Relaxed surfaces of BiInO3 (R3c)

Miller indices refer to the conventional cell with roughly a = 5.8 Å, c = 14.4 Å. A slab's termination, or an adsorbate's site, needn't be the most stable one. Unless it was free, the lattice is the bulk crystal's, which may come from another functional.

A (11-20) slab (8 Bi, 8 In and 24 O atoms), relaxed in r2SCAN:
40
Lattice="5.9311 0 0 0.1375 8.338 0 0 0 25.9549" pbc="T T F"
O 0.755 6.031 7.594
O 4.625 1.589 7.759
O 2.231 3.795 8.138
Bi 0.143 4.22 8.462
Bi 5.778 0.115 8.674
In 2.826 1.881 8.676
In 2.559 5.998 8.655
O 2.687 8.069 8.96
O 0.81 1.792 9.721
O 4.13 5.343 9.907
O 1.136 5.267 10.206
O 3.609 1.997 10.649
O 5.277 8.038 10.83
Bi 2.919 0.019 11.458
In 5.604 1.836 11.549
Bi 3.013 4.184 11.515
In 5.592 6 11.509
O 5.199 3.855 12.094
O 3.644 6.164 12.567
O 1.172 1.057 12.847
O 4.138 1.057 13.108
O 0.678 6.164 13.388
O 2.233 3.855 13.861
In 2.638 1.836 14.406
Bi 5.979 4.184 14.44
In 2.626 6 14.446
Bi 5.885 0.019 14.497
O 2.311 8.038 15.125
O 0.643 1.997 15.306
O 4.102 5.267 15.749
O 1.164 5.343 16.048
O 3.776 1.792 16.234
O 5.652 8.069 16.995
Bi 2.812 0.115 17.281
In 5.792 1.881 17.279
In 5.524 5.998 17.3
Bi 3.108 4.22 17.493
O 5.197 3.795 17.817
O 1.659 1.589 18.196
O 3.721 6.031 18.36
